Relaxed crystal structures

Mg2PdO4 (Imma), relaxed in PBE:
{"group": "Imma", "cell": {"a": 5.982, "b": 6.113, "c": 8.622}, "sites": [["Pd", "4a", 0, 0, 0], ["Mg", "4d", 0.25, 0.25, 0.75], ["Mg", "4e", 0, 0.25, 0.3556], ["O", "8h", 0, 0.9803, 0.235], ["O", "8i", 0.2264, 0.25, 0.9974]]}

La3Ti4O12 (Im-3), relaxed in PBE:
{"group": "Im-3", "cell": {"a": 7.845}, "sites": [["La", "6b", 0, 0.5, 0.5], ["Ti", "8c", 0.25, 0.25, 0.25], ["O", "24g", 0, 0.2355, 0.2808]]}

Mg4PdO5 (R-3m), relaxed in PBE:
{"group": "R-3m", "cell": {"a": 3.048, "c": 37.843}, "sites": [["Pd", "3a", 0, 0, 0], ["Mg", "6c", 0, 0, 0.199], ["Mg", "6c", 0, 0, 0.4029], ["O", "6c", 0, 0, 0.1021], ["O", "6c", 0, 0, 0.2939], ["O", "3b", 0, 0, 0.5]]}

Mg4PdO5 (C2/m), relaxed in PBE:
{"group": "C2/m", "cell": {"a": 5.423, "b": 2.973, "c": 13.044, "beta": 105.37}, "sites": [["Pd", "2a", 0, 0, 0], ["Mg", "4i", 0.3283, 0, 0.2078], ["Mg", "4i", 0.7759, 0, 0.4027], ["O", "4i", 0.5856, 0, 0.1177], ["O", "4i", 0.0518, 0, 0.3056], ["O", "2d", 0, 0.5, 0.5]]}

Mg5PdO4 (R-3m), relaxed in PBE:
{"group": "R-3m", "cell": {"a": 3.016, "c": 42.359}, "sites": [["Pd", "3a", 0, 0, 0], ["O", "6c", 0, 0, 0.1956], ["O", "6c", 0, 0, 0.4131], ["Mg", "6c", 0, 0, 0.1087], ["Mg", "6c", 0, 0, 0.2833], ["Mg", "3b", 0, 0, 0.5]]}

La3B12O2 (I4/mmm), relaxed in PBE:
{"group": "I4/mmm", "cell": {"a": 4.183, "c": 22.672}, "sites": [["La", "2b", 0, 0, 0.5], ["La", "4e", 0, 0, 0.3021], ["B", "4e", 0, 0, 0.0374], ["B", "4e", 0, 0, 0.1432], ["B", "16n", 0, 0.3012, 0.0914], ["O", "4d", 0, 0.5, 0.25]]}

La3B12O2 (I4/mmm), relaxed in PBE:
{"group": "I4/mmm", "cell": {"a": 4.161, "c": 22.1}, "sites": [["La", "2b", 0, 0, 0.5], ["La", "4e", 0, 0, 0.3228], ["B", "4e", 0, 0, 0.0376], ["B", "4e", 0, 0, 0.1501], ["B", "16n", 0, 0.3015, 0.0935], ["O", "4e", 0, 0, 0.214]]}

PdCr2O6 (P42/mnm), relaxed in PBE:
{"group": "P4_2/mnm", "cell": {"a": 4.482, "c": 8.957}, "sites": [["Pd", "2a", 0, 0, 0], ["Cr", "4e", 0, 0, 0.3353], ["O", "4f", 0.3141, 0.3141, 0], ["O", "8j", 0.2952, 0.2952, 0.3244]]}

La3V4O12 (Im-3), relaxed in PBE:
{"group": "Im-3", "cell": {"a": 7.699}, "sites": [["La", "6b", 0, 0.5, 0.5], ["V", "8c", 0.25, 0.25, 0.25], ["O", "24g", 0, 0.2473, 0.2657]]}

La3Ti4O12 (Amm2), relaxed in PBE:
{"group": "Amm2", "cell": {"a": 7.833, "b": 7.753, "c": 7.881}, "sites": [["La", "2a", 0, 0, 0.253], ["La", "2a", 0, 0, 0.7471], ["La", "2b", 0.5, 0, 0.2612], ["Ti", "8f", 0.259, 0.2495, 0.0033], ["O", "4d", 0, 0.2932, 0.0061], ["O", "4e", 0.5, 0.2102, 0.0058], ["O", "4c", 0.1971, 0, -0.0102], ["O", "4c", 0.2809, 0, 0.5042], ["O", "8f", 0.2418, 0.2271, 0.2512]]}
